Relaxed crystal structures

TiRuSi (Pnma), relaxed in r2SCAN:
{"group": "Pnma", "cell": {"a": 6.122, "b": 3.974, "c": 7.114}, "sites": [["Ti", "4c", 0.0086, 0.25, 0.1921], ["Ru", "4c", 0.163, 0.25, 0.5559], ["Si", "4c", 0.2775, 0.25, 0.8796]]}

MoRuB (Pmma), relaxed in r2SCAN:
{"group": "Pmma", "cell": {"a": 10.779, "b": 2.98, "c": 6.442}, "sites": [["Mo", "2f", 0.25, 0.5, 0.1532], ["Mo", "4j", 0.0376, 0.5, 0.7922], ["Ru", "2e", 0.25, 0, 0.8066], ["Ru", "4i", 0.1202, 0, 0.4439], ["B", "2f", 0.25, 0.5, 0.5525], ["B", "4i", 0.0889, 0, 0.0521]]}

WRuOs (Ama2), relaxed in r2SCAN:
{"group": "Ama2", "cell": {"a": 4.388, "b": 4.764, "c": 8.311}, "sites": [["W", "4b", 0.25, 0.3227, 0], ["Ru", "4b", 0.25, 0.3323, 0.3301], ["Os", "4b", 0.25, 0.3314, 0.6677]]}

WRuOs (Cmcm), no spin, relaxed in r2SCAN:
{"group": "Cmcm", "cell": {"a": 5.525, "b": 9.512, "c": 13.218}, "sites": [["W", "4c", 0, 0.3301, 0.25], ["W", "4c", 0, 0.8403, 0.25], ["W", "8f", 0, 0.663, 0.0778], ["Ru", "8g", 0.2501, 0.0915, 0.25], ["Ru", "8f", 0, 0.1665, 0.0826], ["Os", "16h", 0.2487, 0.9173, 0.0848]]}

RuBeP (Pnma), relaxed in PBEsol:
{"group": "Pnma", "cell": {"a": 5.372, "b": 3.654, "c": 6.827}, "sites": [["Ru", "4c", 0.0722, 0.25, 0.1586], ["Be", "4c", 0.1605, 0.25, 0.5313], ["P", "4c", 0.2659, 0.25, 0.8526]]}

WReRu (Cmcm), relaxed in r2SCAN:
{"group": "Cmcm", "cell": {"a": 5.514, "b": 9.549, "c": 13.472}, "sites": [["W", "4c", 0, 0.3333, 0.25], ["W", "4c", 0, 0.8385, 0.25], ["W", "8f", 0, 0.6656, 0.066], ["Re", "8g", 0.2616, 0.0886, 0.25], ["Re", "8f", 0, 0.1626, 0.0882], ["Ru", "16h", 0.2466, 0.9142, 0.0853]]}

WRuOs (Cmcm), relaxed in r2SCAN:
{"group": "Cmcm", "cell": {"a": 5.525, "b": 9.512, "c": 13.219}, "sites": [["W", "4c", 0, 0.3301, 0.25], ["W", "4c", 0, 0.8401, 0.25], ["W", "8f", 0, 0.6631, 0.0776], ["Ru", "8g", 0.2501, 0.0915, 0.25], ["Ru", "8f", 0, 0.1665, 0.0826], ["Os", "16h", 0.2487, 0.9174, 0.0849]]}

ReRuAl (P4mm), relaxed in r2SCAN:
{"group": "P4mm", "cell": {"a": 2.987, "c": 9.299}, "sites": [["Al", "1a", 0, 0, 0], ["Ru", "1b", 0.5, 0.5, 0.1529], ["Al", "1a", 0, 0, 0.311], ["Ru", "1b", 0.5, 0.5, 0.4772], ["Re", "1a", 0, 0, 0.6564], ["Re", "1b", 0.5, 0.5, 0.8201]]}

ReRuAl (P4mm), relaxed in PBEsol:
{"group": "P4mm", "cell": {"a": 2.953, "c": 9.406}, "sites": [["Al", "1a", 0, 0, 0], ["Ru", "1b", 0.5, 0.5, 0.154], ["Al", "1a", 0, 0, 0.3107], ["Ru", "1b", 0.5, 0.5, 0.4764], ["Re", "1a", 0, 0, 0.6525], ["Re", "1b", 0.5, 0.5, 0.8226]]}

ReRuOs (Ama2), relaxed in r2SCAN:
{"group": "Ama2", "cell": {"a": 4.313, "b": 4.748, "c": 8.224}, "sites": [["Re", "4b", 0.25, 0.3317, 0], ["Ru", "4b", 0.25, 0.3346, 0.3319], ["Os", "4b", 0.25, 0.3343, 0.6675]]}

ReRuOs (Cmcm), relaxed in r2SCAN:
{"group": "Cmcm", "cell": {"a": 5.475, "b": 9.482, "c": 12.977}, "sites": [["Re", "4c", 0, 0.333, 0.25], ["Re", "4c", 0, 0.8333, 0.25], ["Re", "8f", 0, 0.6675, 0.0839], ["Os", "8g", 0.2495, 0.0847, 0.25], ["Os", "8f", 0, 0.1677, 0.0837], ["Ru", "16h", 0.2503, 0.915, 0.0832]]}

ReRuOs (P21/m), relaxed in r2SCAN:
{"group": "P2_1/m", "cell": {"a": 8.215, "b": 4.324, "c": 4.741, "beta": 89.97}, "sites": [["Re", "2e", -0.0008, 0.25, 0.1671], ["Re", "2e", 0.3346, 0.25, 0.1652], ["Os", "2e", 0.6668, 0.25, 0.1645], ["Os", "2e", 0.1678, 0.25, 0.6716], ["Ru", "2e", 0.5003, 0.25, 0.6682], ["Ru", "2e", 0.832, 0.25, 0.6686]]}
